Relaxed point defects in PtZn2O4 (Cm)

Each is one defect in a periodic cell, named by the atoms that it adds and removes. Nearby atoms may have rearranged, and its site needn't be the most stable one. Unless it was free, the lattice is the bulk crystal's, which may come from another functional.

Zn in place of one O atom (O63Pt16Zn33, charge +3, atomic moments summing to 0.7 μB), loosely relaxed in r2SCAN:
112
Lattice="5.992 -6.0421 -8.5088 5.992 6.0421 -8.5088 12.0951 0 0.0997" pbc="T T T"
Zn 19.579 0.001 -16.069
Pt 16.502 0 -15.96
Pt 13.469 0 -15.931
Zn 22.478 0.001 -15.923
O 16.325 0.002 -13.964
O 10.344 0.001 -13.916
O 13.488 -0.002 -13.933
O 19.766 0 -13.9
Pt 21.08 -1.53 -13.779
Pt 21.08 1.531 -13.779
Zn 14.947 -1.45 -13.713
Zn 14.947 1.451 -13.711
Zn 17.988 0 -13.133
Zn 11.939 -0.001 -12.755
O 9.034 -1.62 -11.828
O 9.035 1.619 -11.828
Pt 10.508 -3.04 -11.679
Pt 16.586 -2.96 -11.652
O 15.115 -1.603 -11.663
O 18.063 -1.532 -11.705
O 18.062 1.534 -11.712
O 15.114 1.603 -11.661
Pt 10.507 3.039 -11.681
Pt 16.584 2.961 -11.652
Zn 13.545 -3.031 -11.638
Zn 19.574 -3 -11.632
O 11.972 -1.605 -11.559
O 11.972 1.604 -11.558
Zn 13.544 3.032 -11.637
Zn 19.573 3 -11.632
Zn 9.236 0 -10.794
Zn 18.663 0.005 -10.662
Zn 15.261 0 -10.573
O 10.629 -2.959 -9.656
O 10.629 2.957 -9.658
Zn 12.16 -4.624 -9.582
O 16.644 -3.096 -9.608
O 7.351 -3.019 -9.627
O 13.403 -2.966 -9.576
O 7.347 3.017 -9.626
O 13.402 2.966 -9.576
O 16.641 3.097 -9.607
Zn 12.16 4.623 -9.584
Pt 18.083 -4.523 -9.5
Pt 12.03 -1.524 -9.527
O 10.656 -0.001 -9.489
Pt 12.03 1.523 -9.527
Pt 18.082 4.523 -9.5
O 13.432 0 -9.42
O 16.88 0 -9.347
Zn 18.019 -1.756 -9.086
Zn 18.012 1.759 -9.078
Zn 8.982 -3.044 -8.477
Zn 8.981 3.044 -8.478
Zn 14.928 -3.015 -8.39
Zn 14.926 3.016 -8.388
O 6.019 -4.626 -7.561
O 6.019 4.625 -7.561
O 11.984 -4.684 -7.474
O 12.073 -1.402 -7.497
O 12.072 1.402 -7.497
O 11.985 4.684 -7.477
O 8.977 -4.691 -7.383
Zn 10.445 0.001 -7.428
Pt 13.537 0 -7.353
O 8.978 4.691 -7.385
O 15.086 -4.576 -7.267
O 8.978 -1.443 -7.315
O 5.991 -1.346 -7.313
O 15.067 -1.336 -7.3
Zn 7.527 -0.001 -7.299
Pt 16.599 0 -7.272
O 5.991 1.346 -7.307
O 15.067 1.337 -7.297
O 8.976 1.442 -7.316
O 15.087 4.577 -7.266
Zn 12.117 3.122 -6.351
Zn 12.117 -3.121 -6.349
Zn 6.073 -3.024 -6.258
Zn 6.072 3.026 -6.256
O 4.337 0.002 -5.396
O 13.556 -0.002 -5.353
Pt 9.052 -1.538 -5.281
O 10.395 0 -5.34
Pt 9.052 1.538 -5.283
O 4.386 -3.052 -5.201
O 13.713 -3.051 -5.213
O 7.692 -3.011 -5.199
O 10.46 -3.006 -5.166
O 7.717 0 -5.24
O 7.692 3.012 -5.199
O 10.458 3.009 -5.167
O 4.387 3.055 -5.198
O 13.712 3.051 -5.211
Zn 14.989 -1.456 -5.12
Zn 14.988 1.456 -5.118
Zn 5.919 0 -4.205
Zn 11.989 0 -4.193
O 9.164 -1.655 -3.254
O 9.166 1.656 -3.256
O 3.035 -1.643 -3.199
O 3.035 1.642 -3.197
O 5.979 -1.643 -3.126
O 5.979 1.643 -3.124
O 12.045 -1.625 -3.017
O 12.046 1.626 -3.017
Zn 3.214 -0.002 -2.153
Zn 9.117 0.001 -2.142
O 1.368 0 -0.986
O 7.601 0 -1.039
O 10.755 0 -0.97
O 4.678 -0.002 -0.936

Zn in place of one O atom (O63Pt16Zn33, charge -1, atomic moments summing to 0.8 μB), loosely relaxed in r2SCAN:
112
Lattice="5.992 -6.0421 -8.5088 5.992 6.0421 -8.5088 12.0951 0 0.0997" pbc="T T T"
Zn 22.425 -0.142 -15.98
Zn 19.557 0.013 -16.005
Pt 16.548 -0.042 -15.886
Pt 13.395 0.01 -15.82
O 10.345 0.002 -13.924
O 16.441 -0.013 -13.875
Zn 14.972 -1.492 -13.763
Pt 21.068 -1.546 -13.759
O 13.517 -0.043 -13.804
O 19.743 -0.007 -13.832
Zn 14.978 1.407 -13.687
Pt 21.071 1.518 -13.747
Zn 11.924 0.002 -12.724
Zn 17.993 -0.012 -12.719
O 9.022 -1.648 -11.821
O 9.024 1.601 -11.798
Pt 10.492 -3.052 -11.664
Pt 16.564 -3.014 -11.692
O 15.066 -1.631 -11.687
O 15.105 1.613 -11.658
Zn 19.543 -3.082 -11.587
Zn 13.551 -3.023 -11.644
O 18.017 -1.628 -11.603
O 18.021 1.603 -11.567
Pt 10.47 3.042 -11.628
Zn 13.565 3.019 -11.593
Pt 16.572 2.989 -11.624
Zn 19.565 2.984 -11.574
O 11.949 -1.617 -11.545
O 11.953 1.617 -11.544
Zn 9.028 -0.038 -10.667
Zn 15.252 -0.039 -10.607
O 16.659 -3.045 -9.664
O 7.361 -3.062 -9.599
O 10.612 -2.98 -9.639
O 13.418 -2.985 -9.555
O 7.505 -0.024 -9.569
O 7.371 3.048 -9.594
O 10.657 2.958 -9.611
O 13.409 2.964 -9.561
O 16.677 3.048 -9.601
Zn 12.146 -4.621 -9.526
Pt 12.026 -1.548 -9.52
Zn 18.187 -1.448 -9.549
O 10.67 -0.018 -9.506
Zn 18.207 1.416 -9.506
Pt 12.031 1.509 -9.518
Pt 18.079 4.504 -9.463
Zn 12.154 4.611 -9.549
Pt 18.033 -4.507 -9.42
O 13.416 -0.024 -9.427
O 16.694 -0.003 -9.341
Zn 15.041 -2.995 -8.452
Zn 8.929 -3.098 -8.432
Zn 8.977 3.026 -8.449
Zn 15.009 2.973 -8.428
Zn 7.554 -0.001 -7.582
O 11.999 -4.65 -7.456
O 12.085 -1.43 -7.491
O 5.956 -1.32 -7.464
Zn 10.431 -0.034 -7.463
O 5.941 1.377 -7.504
O 12.077 1.382 -7.491
O 5.951 4.591 -7.527
Pt 13.543 -0.022 -7.355
O 12.045 4.662 -7.448
O 9 -4.745 -7.293
O 15.148 -4.589 -7.254
O 9.024 -1.503 -7.289
O 15.06 -1.362 -7.286
Pt 16.582 0.014 -7.338
O 15.033 1.344 -7.281
O 9.002 1.407 -7.322
O 9.226 4.515 -7.29
O 15.022 4.534 -7.258
Zn 5.887 -4.134 -7.135
Zn 6.057 2.926 -6.36
Zn 12.112 -3.124 -6.308
Zn 12.101 3.1 -6.304
Zn 6.034 -2.181 -5.753
O 4.423 -0.043 -5.41
O 10.399 -0.014 -5.386
O 13.584 -0.032 -5.363
Pt 9.061 -1.538 -5.277
O 7.673 -0.041 -5.327
Pt 9.023 1.5 -5.316
O 13.698 -3.066 -5.163
O 7.683 -2.977 -5.153
O 4.385 3.028 -5.191
O 7.637 2.952 -5.222
O 10.421 2.961 -5.203
O 13.726 3.033 -5.199
O 4.323 -2.996 -5.124
O 10.462 -2.997 -5.144
Zn 14.981 -1.448 -5.096
Zn 15.013 1.434 -5.121
Zn 11.978 -0.004 -4.217
Zn 5.947 0.092 -4.172
O 9.102 1.607 -3.284
O 12.042 1.666 -3.328
O 3.013 -1.619 -3.158
O 5.967 -1.639 -3.169
O 9.125 -1.621 -3.24
O 3.058 1.586 -3.195
O 5.987 1.654 -3.064
O 12.041 -1.614 -2.999
Zn 9.092 0.016 -2.117
Zn 3.117 -0.005 -2.019
O 7.576 -0.007 -0.998
O 10.701 -0.038 -0.954
O 1.342 -0.008 -0.891
O 4.662 -0.032 -0.886

Zn in place of one Pt atom (O64Pt15Zn33, charge -2), loosely relaxed in r2SCAN:
112
Lattice="5.992 -6.0421 -8.5088 5.992 6.0421 -8.5088 12.0951 0 0.0997" pbc="T T T"
Zn 19.588 0.001 -16.014
Pt 16.523 0.001 -15.902
Zn 22.583 0.002 -15.86
Zn 13.475 0 -15.801
O 10.333 0.001 -13.863
O 16.43 0.003 -13.885
Zn 14.917 -1.431 -13.769
O 13.496 0.001 -13.781
O 19.73 0.002 -13.804
Zn 14.917 1.433 -13.766
Pt 21.073 -1.526 -13.749
Pt 21.074 1.528 -13.748
Zn 11.955 0 -12.713
Zn 17.975 0.001 -12.725
O 9.045 -1.624 -11.807
O 9.045 1.626 -11.807
Pt 10.507 -3.052 -11.677
Zn 13.532 -3.042 -11.669
O 15.091 -1.637 -11.696
O 15.091 1.638 -11.693
Zn 13.533 3.043 -11.668
Pt 10.507 3.051 -11.679
Pt 16.561 -3.004 -11.638
Zn 19.576 -3.007 -11.59
O 18.017 -1.621 -11.577
O 18.016 1.622 -11.577
Pt 16.56 3.008 -11.632
Zn 19.576 3.008 -11.589
O 11.969 -1.624 -11.537
O 11.969 1.624 -11.538
Zn 9.029 0.001 -10.668
Zn 15.254 -0.001 -10.638
O 10.635 2.971 -9.651
Zn 12.152 -4.624 -9.555
O 7.373 -3.061 -9.612
O 16.675 -3.061 -9.604
O 10.635 -2.972 -9.65
O 13.421 -2.974 -9.571
O 7.512 0 -9.561
O 13.421 2.974 -9.571
O 7.373 3.06 -9.612
O 16.677 3.062 -9.6
Zn 12.153 4.624 -9.556
Pt 18.094 -4.526 -9.461
Pt 12.034 -1.526 -9.515
Zn 18.198 -1.432 -9.511
O 10.671 0 -9.504
Zn 18.198 1.431 -9.51
Pt 12.035 1.527 -9.515
Pt 18.097 4.528 -9.459
O 13.421 0 -9.416
O 16.685 -0.002 -9.357
Zn 8.958 -3.096 -8.433
Zn 15.019 -3.022 -8.417
Zn 15.018 3.023 -8.415
Zn 8.958 3.097 -8.434
O 5.999 -4.592 -7.558
Zn 7.522 0.001 -7.554
O 6 4.594 -7.557
O 12.019 -4.66 -7.463
O 5.938 -1.362 -7.51
O 12.068 -1.408 -7.481
Zn 10.417 0.001 -7.458
O 5.938 1.363 -7.506
O 12.067 1.41 -7.481
O 12.02 4.663 -7.466
Pt 13.529 0.002 -7.35
O 9.059 -4.671 -7.333
O 9.011 -1.461 -7.309
O 15.036 -1.355 -7.286
Pt 16.573 0.001 -7.344
O 15.036 1.357 -7.284
O 9.009 1.462 -7.311
O 9.061 4.672 -7.336
O 15.079 -4.59 -7.246
O 15.08 4.592 -7.246
Zn 6.056 -2.976 -6.428
Zn 6.054 2.978 -6.426
Zn 12.099 -3.131 -6.309
Zn 12.099 3.134 -6.31
O 4.376 0.003 -5.426
O 7.679 0 -5.357
O 10.398 0.001 -5.35
Pt 9.029 -1.523 -5.297
O 13.557 -0.001 -5.343
Pt 9.027 1.525 -5.3
O 4.393 -3.048 -5.203
O 7.64 -2.972 -5.239
O 10.443 -2.977 -5.153
O 13.709 -3.04 -5.182
O 7.64 2.974 -5.241
O 10.441 2.98 -5.156
O 13.708 3.042 -5.181
O 4.394 3.052 -5.201
Zn 15.03 -1.449 -5.129
Zn 15.028 1.451 -5.128
Zn 5.941 0.001 -4.255
Zn 11.98 0 -4.17
O 9.104 -1.612 -3.257
O 9.105 1.614 -3.259
O 3.046 -1.613 -3.203
O 3.045 1.614 -3.203
O 5.979 -1.618 -3.111
O 5.979 1.618 -3.111
O 12.037 -1.608 -3.009
O 12.037 1.61 -3.011
Zn 9.115 0.001 -2.095
Zn 3.103 0 -2.037
O 1.348 0.002 -1
O 7.583 0.001 -1.006
O 4.654 -0.001 -0.899
O 10.734 0 -0.936

Pt in place of one O atom (O63Pt17Zn32, charge +2), loosely relaxed in r2SCAN:
112
Lattice="5.992 -6.0421 -8.5088 5.992 6.0421 -8.5088 12.0951 0 0.0997" pbc="T T T"
Zn 19.689 0.077 -16.093
Zn 22.528 0.043 -15.95
Pt 13.496 0.036 -15.903
Pt 16.538 0.049 -15.801
O 10.416 0.027 -13.952
O 19.893 0.004 -14.006
O 13.526 0.035 -13.901
Pt 21.173 -1.518 -13.824
Pt 21.143 1.567 -13.796
Zn 14.927 -1.427 -13.66
Zn 18.23 -0.967 -13.679
O 16.473 0.079 -13.691
Zn 14.928 1.508 -13.658
Zn 11.951 0.026 -12.719
O 9.065 -1.61 -11.871
O 9.049 1.659 -11.859
O 18.039 -1.614 -11.763
Pt 17.782 0.564 -11.756
Pt 10.515 -3.04 -11.672
Pt 16.561 -2.982 -11.666
O 15.076 -1.628 -11.659
Pt 10.503 3.07 -11.668
Zn 13.52 -3.052 -11.615
Zn 19.636 -3.002 -11.591
O 11.97 -1.603 -11.555
O 11.983 1.647 -11.553
O 15.049 1.667 -11.627
Pt 16.628 2.93 -11.632
Zn 19.529 2.921 -11.598
Zn 13.547 3.115 -11.591
Zn 8.984 0.029 -10.778
Zn 15.246 0.013 -10.594
O 19.17 0.232 -10.217
O 7.359 -2.956 -9.63
O 10.604 -2.974 -9.645
O 16.713 -3.007 -9.641
O 10.613 2.983 -9.63
O 7.348 3.059 -9.615
O 16.705 3.085 -9.591
Zn 12.139 -4.596 -9.516
Pt 18.107 -4.464 -9.495
O 13.4 -2.945 -9.541
Pt 11.992 -1.521 -9.524
Zn 18.144 -1.392 -9.461
O 10.581 -0.007 -9.546
Pt 11.985 1.508 -9.54
O 13.356 2.974 -9.491
Zn 12.147 4.629 -9.534
Pt 18.102 4.553 -9.486
O 13.372 -0.009 -9.418
O 16.636 0.004 -9.252
Zn 18.062 1.58 -9.252
Zn 8.951 -3.019 -8.461
Zn 15.019 -2.932 -8.44
Zn 14.997 2.976 -8.413
Zn 8.948 3.079 -8.446
O 6.064 -4.579 -7.565
O 12.031 -1.419 -7.491
O 5.948 -1.332 -7.487
Zn 10.366 -0.036 -7.472
O 11.991 1.319 -7.523
O 6.058 4.659 -7.549
O 12.024 -4.66 -7.425
O 5.937 1.356 -7.389
O 9.016 -4.655 -7.314
O 15.166 -4.505 -7.298
O 8.932 -1.435 -7.301
Zn 7.446 0.006 -7.293
Pt 13.501 -0.024 -7.347
Pt 16.537 -0.002 -7.259
O 8.943 1.453 -7.314
O 15.174 4.574 -7.319
O 9.009 4.721 -7.268
O 15.023 -1.34 -7.239
O 15.003 1.342 -7.243
O 12.029 4.709 -7.186
Zn 12.107 2.87 -6.41
Zn 12.116 -3.107 -6.285
Zn 6.069 -2.914 -6.337
Zn 6.074 2.989 -6.32
Pt 9.036 -1.512 -5.254
O 4.352 0 -5.344
O 10.388 0.018 -5.342
O 13.529 0.02 -5.341
Pt 9.027 1.54 -5.281
O 13.723 -3.058 -5.157
O 4.408 -2.991 -5.186
O 7.645 -2.959 -5.188
O 10.443 -2.984 -5.152
O 7.686 0.015 -5.244
O 4.418 3.015 -5.191
O 7.658 3.006 -5.195
O 10.449 2.999 -5.191
O 13.705 3.123 -5.221
Zn 14.982 -1.423 -5.058
Zn 15.012 1.452 -5.102
Zn 5.913 0.009 -4.181
Zn 11.965 -0.011 -4.163
O 3.032 -1.62 -3.15
O 9.12 -1.573 -3.243
O 3.055 1.624 -3.173
O 9.128 1.644 -3.248
O 5.967 -1.602 -3.057
O 12.084 -1.638 -3.003
O 5.967 1.621 -3.05
O 12.06 1.651 -3.024
Zn 3.225 -0.005 -2.077
Zn 9.099 0.018 -2.111
O 1.392 0.04 -0.955
O 7.563 0.002 -1.006
O 10.773 0.049 -0.979
O 4.661 -0.044 -0.773

Pt in place of one O atom (O63Pt17Zn32, charge -2), loosely relaxed in r2SCAN:
112
Lattice="5.992 -6.0421 -8.5088 5.992 6.0421 -8.5088 12.0951 0 0.0997" pbc="T T T"
Zn 19.495 -0.057 -16.018
Pt 16.538 -0.056 -15.893
Zn 22.343 -0.088 -15.947
Pt 13.454 -0.015 -15.798
O 16.461 -0.025 -13.876
O 10.201 -0.102 -13.84
O 13.624 -0.134 -13.791
O 19.657 -0.065 -13.789
Pt 20.979 1.473 -13.76
Pt 20.981 -1.613 -13.729
Zn 15.029 -1.531 -13.739
Zn 15.006 1.391 -13.661
Zn 11.934 0.079 -12.867
Zn 17.972 -0.028 -12.672
O 8.97 -1.695 -11.794
O 9.041 1.608 -11.831
Pt 10.51 3.025 -11.758
Pt 10.476 -3.062 -11.663
O 15.07 -1.635 -11.653
Zn 13.525 -3.006 -11.646
Pt 16.551 -3.028 -11.623
O 11.92 -1.602 -11.57
O 18 -1.641 -11.553
O 11.985 1.614 -11.613
O 15.139 1.625 -11.646
O 18.053 1.625 -11.579
Zn 13.579 3.035 -11.59
Pt 16.603 3.008 -11.609
Zn 19.592 3.025 -11.596
Zn 19.514 -3.126 -11.535
Zn 9.059 -0.036 -10.722
Zn 15.234 -0.03 -10.594
O 10.649 2.962 -9.727
O 10.609 -2.977 -9.639
O 13.407 -2.987 -9.561
O 16.639 -3.023 -9.594
O 7.539 0.032 -9.611
O 13.418 2.968 -9.577
O 7.388 3.093 -9.615
O 16.685 3.078 -9.589
Zn 12.124 4.596 -9.6
Zn 12.149 -4.629 -9.544
O 7.355 -3.037 -9.539
Pt 12.019 -1.544 -9.537
Zn 18.208 -1.413 -9.547
O 10.665 -0.014 -9.522
Pt 12.033 1.51 -9.544
Zn 18.228 1.459 -9.529
O 13.418 -0.025 -9.423
O 16.7 0.076 -9.365
Pt 18.083 4.541 -9.432
Pt 18.032 -4.469 -9.275
Zn 9.012 3.045 -8.51
Zn 8.924 -3.102 -8.41
Zn 15.022 -3.027 -8.411
Zn 15.004 2.984 -8.436
O 5.999 -1.16 -7.586
Zn 7.597 0.123 -7.635
O 11.962 -4.666 -7.478
O 12.081 -1.442 -7.504
Zn 10.445 -0.021 -7.471
O 12.059 1.36 -7.465
O 5.934 1.457 -7.52
O 5.966 4.62 -7.496
O 12.001 4.606 -7.476
Pt 13.533 -0.024 -7.356
Pt 16.583 0.084 -7.365
O 9.021 -4.742 -7.27
O 14.889 -4.629 -7.261
O 9.027 -1.484 -7.273
O 15.083 -1.333 -7.322
O 15.005 1.359 -7.278
O 9.043 1.458 -7.317
O 9.187 4.52 -7.316
O 14.994 4.514 -7.233
Pt 5.71 -4.354 -6.587
Zn 12.121 -3.139 -6.34
Zn 6.04 2.972 -6.33
Zn 12.085 3.054 -6.307
Zn 6.447 -2.158 -6.118
O 13.588 -0.071 -5.365
O 4.415 -0.014 -5.44
O 10.437 0.036 -5.39
O 4.337 -3.123 -5.31
Pt 9.128 -1.506 -5.254
O 7.697 -0.039 -5.335
Pt 9.032 1.514 -5.3
O 13.69 -3.043 -5.191
Zn 15.047 -1.48 -5.183
O 7.632 2.947 -5.204
O 13.645 2.932 -5.161
O 4.35 3.004 -5.185
O 7.799 -2.966 -5.099
O 10.512 -2.973 -5.129
Zn 14.992 1.402 -5.099
O 10.428 2.963 -5.149
Zn 12.004 0.024 -4.209
Zn 5.939 0.063 -4.203
O 9.084 1.603 -3.265
O 3.044 -1.617 -3.248
O 5.987 -1.639 -3.197
O 9.174 -1.595 -3.219
O 3.042 1.572 -3.175
O 12.008 1.628 -3.202
O 5.975 1.641 -3.082
O 12.056 -1.584 -2.973
Zn 9.116 0.025 -2.08
Zn 3.109 -0.04 -2.048
O 7.552 -0.036 -1.023
O 4.64 -0.043 -0.893
O 10.698 -0.009 -0.89
O 1.346 0.021 -0.846

Pt in place of one O atom (O63Pt17Zn32, charge +1, atomic moments summing to 0.9 μB), loosely relaxed in r2SCAN:
112
Lattice="5.992 -6.0421 -8.5088 5.992 6.0421 -8.5088 12.0951 0 0.0997" pbc="T T T"
Zn 19.644 0.049 -16.084
Pt 13.464 0.03 -15.929
Pt 16.49 0.027 -15.904
Zn 22.494 0.03 -15.944
O 19.851 -0.02 -13.981
O 10.385 0.019 -13.942
O 13.488 0.038 -13.92
O 16.342 0.014 -13.896
Pt 21.147 -1.529 -13.805
Pt 21.106 1.544 -13.777
Zn 14.899 -1.433 -13.697
Zn 14.929 1.5 -13.68
Zn 18.106 -0.737 -13.596
Zn 11.931 0.028 -12.724
O 9.067 -1.601 -11.851
O 9.033 1.616 -11.83
Pt 10.524 -3.033 -11.675
Pt 16.572 -2.953 -11.657
O 15.089 -1.598 -11.673
O 18.042 -1.529 -11.694
Pt 10.489 3.05 -11.664
Zn 13.538 -3.038 -11.63
Zn 19.616 -2.97 -11.595
O 11.986 -1.597 -11.556
Pt 17.787 0.725 -11.601
O 11.982 1.641 -11.55
O 15.023 1.674 -11.638
Zn 19.477 2.864 -11.603
Pt 16.58 2.971 -11.619
Zn 13.533 3.124 -11.62
Zn 9.003 0.002 -10.682
Zn 15.255 0.032 -10.593
O 10.632 -2.965 -9.65
Zn 12.149 -4.597 -9.55
O 7.354 -3.009 -9.642
O 13.422 -2.959 -9.555
O 16.708 -3.013 -9.627
O 7.461 0.045 -9.561
O 10.63 2.978 -9.632
O 7.352 3.071 -9.618
O 16.7 3.073 -9.581
Zn 12.154 4.633 -9.561
Pt 18.088 -4.485 -9.493
Pt 12.03 -1.517 -9.521
O 10.657 -0.002 -9.522
Pt 12.021 1.522 -9.531
O 13.379 2.998 -9.512
Pt 18.085 4.544 -9.479
Zn 18.179 -1.421 -9.428
O 13.41 0.002 -9.408
O 16.667 -0.023 -9.264
Zn 18.171 1.533 -9.254
Zn 8.953 -3.019 -8.491
Zn 8.957 3.05 -8.471
Zn 15.021 -2.945 -8.429
Zn 15.007 2.978 -8.418
O 6.026 -4.594 -7.562
O 12.061 -1.419 -7.488
Zn 7.525 -0.012 -7.5
Zn 10.4 -0.023 -7.468
O 12.038 1.361 -7.507
O 6.028 4.649 -7.545
O 8.981 -4.669 -7.377
O 11.981 -4.668 -7.448
O 5.935 -1.355 -7.444
O 5.934 1.365 -7.388
O 8.971 4.708 -7.352
O 15.122 -4.523 -7.279
O 9.003 -1.465 -7.312
Pt 13.522 -0.013 -7.337
Pt 16.555 -0.006 -7.254
O 9.004 1.474 -7.304
O 15.138 4.567 -7.299
O 15.031 -1.349 -7.234
O 15.021 1.35 -7.246
O 12.005 4.723 -7.239
Zn 12.118 2.952 -6.379
Zn 12.089 -3.124 -6.287
Zn 6.051 -2.923 -6.33
Zn 6.066 2.975 -6.324
Pt 9.027 -1.503 -5.281
O 4.349 -0.001 -5.346
O 7.691 0.031 -5.342
O 10.391 0.02 -5.348
O 13.534 0.011 -5.332
Pt 9.039 1.548 -5.293
O 13.695 -3.075 -5.156
O 4.381 -3.025 -5.178
O 7.649 -2.966 -5.218
O 4.416 3.03 -5.189
O 7.666 3.015 -5.215
O 10.458 3.017 -5.177
O 13.71 3.097 -5.197
O 10.423 -2.978 -5.142
Zn 14.977 -1.443 -5.067
Zn 15.012 1.452 -5.102
Zn 5.95 0.016 -4.232
Zn 11.962 -0.004 -4.161
O 9.054 -1.529 -3.269
O 9.144 1.667 -3.252
O 3.001 -1.654 -3.165
O 3.055 1.639 -3.183
O 5.948 -1.61 -3.097
O 5.989 1.635 -3.092
O 12.058 -1.627 -2.994
O 12.055 1.659 -3.019
Zn 3.218 -0.016 -2.133
Zn 9.092 0.035 -2.121
O 1.375 0.026 -0.975
O 7.568 0.009 -1.007
O 10.746 0.032 -0.971
O 4.679 -0.025 -0.883

Pt in place of one O atom (O63Pt17Zn32, charge -1, atomic moments summing to 0.9 μB), loosely relaxed in r2SCAN:
112
Lattice="5.992 -6.0421 -8.5088 5.992 6.0421 -8.5088 12.0951 0 0.0997" pbc="T T T"
Zn 22.335 -0.148 -15.957
Zn 19.494 -0.045 -16.005
Pt 16.525 -0.043 -15.892
Pt 13.447 -0.001 -15.822
O 10.241 -0.088 -13.853
O 16.434 -0.019 -13.875
O 13.56 -0.073 -13.807
O 19.672 -0.057 -13.786
Pt 21.005 1.472 -13.75
Pt 20.999 -1.601 -13.727
Zn 14.991 -1.501 -13.73
Zn 14.996 1.409 -13.666
Zn 11.917 0.002 -12.802
Zn 17.963 -0.028 -12.684
O 8.993 -1.682 -11.796
O 9.055 1.597 -11.819
Pt 10.481 -3.069 -11.659
O 15.07 -1.635 -11.666
Pt 10.524 3.011 -11.729
Zn 19.531 -3.091 -11.557
Zn 13.528 -3.028 -11.638
Pt 16.552 -3.018 -11.633
O 11.932 -1.623 -11.557
O 18.002 -1.637 -11.557
O 11.993 1.593 -11.582
O 15.138 1.627 -11.646
O 18.049 1.617 -11.579
Zn 13.594 3.047 -11.579
Pt 16.605 3.005 -11.611
Zn 19.595 3.006 -11.594
Zn 9.051 -0.038 -10.701
Zn 15.246 -0.03 -10.6
O 10.65 2.958 -9.704
O 7.357 -3.045 -9.571
O 10.61 -2.984 -9.635
O 13.409 -2.989 -9.555
O 16.644 -3.036 -9.609
O 7.533 0.02 -9.596
O 13.41 2.959 -9.572
O 7.387 3.081 -9.616
O 16.688 3.071 -9.589
Zn 12.131 4.605 -9.59
Zn 12.15 -4.631 -9.536
Pt 12.02 -1.551 -9.528
Zn 18.203 -1.418 -9.537
O 10.668 -0.017 -9.517
Zn 18.219 1.447 -9.527
Pt 12.031 1.504 -9.547
Pt 18.047 -4.485 -9.353
O 13.411 -0.021 -9.428
O 16.695 0.06 -9.355
Pt 18.088 4.527 -9.444
Zn 8.995 3.052 -8.491
Zn 8.919 -3.085 -8.415
Zn 15.024 -3.029 -8.408
Zn 15.006 2.967 -8.437
O 5.989 -1.18 -7.564
Zn 7.589 0.12 -7.62
O 11.962 -4.669 -7.467
O 12.079 -1.436 -7.5
Zn 10.439 -0.023 -7.467
O 5.93 1.442 -7.516
O 12.062 1.381 -7.514
O 5.974 4.618 -7.511
O 11.988 4.624 -7.477
Pt 13.531 -0.021 -7.358
Pt 16.578 0.072 -7.355
O 9.009 -4.725 -7.277
O 14.915 -4.632 -7.25
O 9.019 -1.477 -7.268
O 15.071 -1.338 -7.306
O 15.005 1.355 -7.273
O 9.044 1.462 -7.314
O 9.142 4.555 -7.313
O 14.976 4.497 -7.229
Pt 5.662 -4.282 -6.856
Zn 12.126 -3.139 -6.33
Zn 6.045 2.962 -6.338
Zn 12.087 3.083 -6.316
Zn 6.419 -2.154 -6.067
O 13.578 -0.056 -5.365
O 4.41 -0.022 -5.43
O 10.436 0.038 -5.382
O 4.378 -3.133 -5.273
Pt 9.126 -1.502 -5.251
O 7.698 -0.033 -5.329
Pt 9.033 1.522 -5.301
O 13.705 -3.054 -5.185
Zn 15.042 -1.483 -5.169
O 4.358 3.009 -5.183
O 7.636 2.96 -5.207
O 10.432 2.97 -5.158
O 13.656 2.96 -5.166
O 7.791 -2.958 -5.091
O 10.51 -2.968 -5.128
Zn 14.999 1.406 -5.102
Zn 12.006 0.023 -4.193
Zn 5.936 0.056 -4.198
O 9.09 1.609 -3.267
O 3.068 -1.64 -3.24
O 5.995 -1.647 -3.18
O 9.18 -1.592 -3.219
O 3.041 1.575 -3.182
O 5.973 1.631 -3.076
O 12.015 1.625 -3.145
O 12.065 -1.593 -2.98
Zn 3.132 -0.041 -2.066
Zn 9.11 0.029 -2.086
O 7.562 -0.033 -1.01
O 1.355 0.01 -0.874
O 4.641 -0.039 -0.89
O 10.709 -0.015 -0.908
